Relaxed structures: P63/mmc Ti2AlC(0001) on P63/mmc Zr2N2S(0001)

4 cells of Ti2AlC(0001) on 3 of Zr2N2S(0001), with [2-1-10] along [1-100]; the film is strained by +2.5% and +2.5% in the plane and −1.2% along its normal. The learned potential PET-MAD placed the film on the substrate, for up to three pairs of terminations. DFT then relaxed up to 6 Å on each side of the interface, with the rest of the substrate held and the rest of the film rigid, and the same atoms of each slab alone.

The interface (8 Al, 8 C, 24 N, 12 S, 16 Ti and 24 Zr atoms), relaxed in r2SCAN+rVV10:
92
Lattice="0 6.2557 0 -5.4176 -3.1279 0 0 0 50.4" pbc="T T F"
N -3.609 -2.076 6.626
N -5.415 1.052 6.626
N -1.803 1.052 6.626
Zr -5.415 -1.035 7.164
Zr -1.804 -1.035 7.164
Zr -3.609 2.092 7.164
S -3.611 0.002 9.038
S 0 0.002 9.038
S -1.806 3.13 9.038
Zr -1.809 -1.042 10.934
Zr -3.615 2.085 10.934
Zr -0.003 2.085 10.934
N -3.612 -2.085 11.369
N -1.806 1.043 11.369
N 0 4.17 11.369
N -1.806 -1.043 13.111
N -3.612 2.085 13.111
N 0 2.085 13.111
Zr -3.612 -2.085 13.555
Zr -1.806 1.043 13.555
Zr 0 4.17 13.555
S -3.612 0 15.45
S 0 0 15.45
S -1.806 3.128 15.45
Zr -3.612 -2.085 17.345
Zr -1.806 1.043 17.345
Zr 0 4.17 17.345
N -1.806 -1.043 17.79
N -3.612 2.085 17.79
N 0 2.085 17.79
N -3.612 -2.085 19.532
N -1.806 1.043 19.532
N 0 4.17 19.532
Zr -1.806 -1.043 19.977
Zr -3.612 2.085 19.977
Zr 0 2.085 19.977
S -3.612 0 21.871
S 0 0 21.871
S -1.806 3.128 21.871
Zr -1.806 -1.043 23.766
Zr -3.612 2.085 23.766
Zr 0 2.085 23.766
N -3.612 -2.085 24.211
N -1.806 1.043 24.211
N 0 4.17 24.211
N -1.806 -1.042 25.961
N -3.612 2.085 25.976
N 0 2.086 25.962
Zr -3.612 -2.083 26.364
Zr -1.804 1.041 26.365
Zr -0.002 4.17 26.365
S -3.611 -0.042 28.328
S -0.039 0.02 28.328
S -1.77 3.152 28.328
Zr -5.4 1.046 30.063
Zr -1.817 1.059 30.063
Zr -3.619 4.154 30.063
N -3.615 2.087 30.637
N -1.807 -1.043 31.125
N 0 2.085 31.075
Ti -3.619 -1.004 32.606
Ti -0.872 0.506 32.603
Ti -3.614 2.084 32.591
Ti -0.938 3.626 32.605
C -2.687 0.528 33.748
C -2.732 3.667 33.747
C -0.009 5.186 33.746
C -0.003 2.085 33.842
Ti -1.81 -1.043 34.88
Ti -4.51 0.519 34.872
Ti -1.811 2.092 34.87
Ti -4.525 3.642 34.87
Al -3.613 -1.04 37.131
Al -0.904 0.524 37.131
Al -3.613 2.088 37.131
Al -0.904 3.652 37.131
Ti -4.517 -2.603 39.35
Ti -1.808 -1.039 39.35
Ti -4.517 0.525 39.35
Ti -1.808 2.089 39.35
C -2.71 0.525 40.48
C -0.001 2.089 40.48
C -2.71 3.653 40.48
C -0.001 5.217 40.48
Ti -3.613 -1.039 41.622
Ti -0.904 0.525 41.622
Ti -3.613 2.089 41.622
Ti -0.904 3.653 41.622
Al -4.507 -2.599 43.827
Al -1.798 -1.035 43.827
Al -4.507 0.529 43.827
Al -1.798 2.093 43.827

The strained slab of P63/mmc Ti2AlC(0001) alone (8 Al, 8 C and 16 Ti atoms), relaxed in r2SCAN+rVV10:
32
Lattice="0 6.2557 0 -5.4176 -3.1279 0 0 0 25.6" pbc="T T F"
Ti -3.62 -1.046 7.206
Ti -0.911 0.518 7.206
Ti -3.62 2.082 7.206
Ti -0.911 3.646 7.206
C -2.715 0.521 8.274
C -0.006 2.084 8.274
C -2.715 3.648 8.274
C -0.006 5.212 8.274
Ti -4.521 -2.607 9.444
Ti -1.812 -1.043 9.444
Ti -4.521 0.521 9.444
Ti -1.812 2.085 9.444
Al -3.617 -1.044 11.679
Al -0.909 0.52 11.679
Al -3.617 2.084 11.679
Al -0.909 3.648 11.679
Ti -4.521 -2.607 13.899
Ti -1.813 -1.043 13.899
Ti -4.521 0.521 13.899
Ti -1.813 2.085 13.899
C -2.714 0.522 15.029
C -0.005 2.085 15.029
C -2.714 3.649 15.029
C -0.005 5.213 15.029
Ti -3.617 -1.042 16.171
Ti -0.908 0.521 16.171
Ti -3.617 2.085 16.171
Ti -0.908 3.649 16.171
Al -4.511 -2.602 18.376
Al -1.802 -1.038 18.376
Al -4.511 0.526 18.376
Al -1.802 2.09 18.376
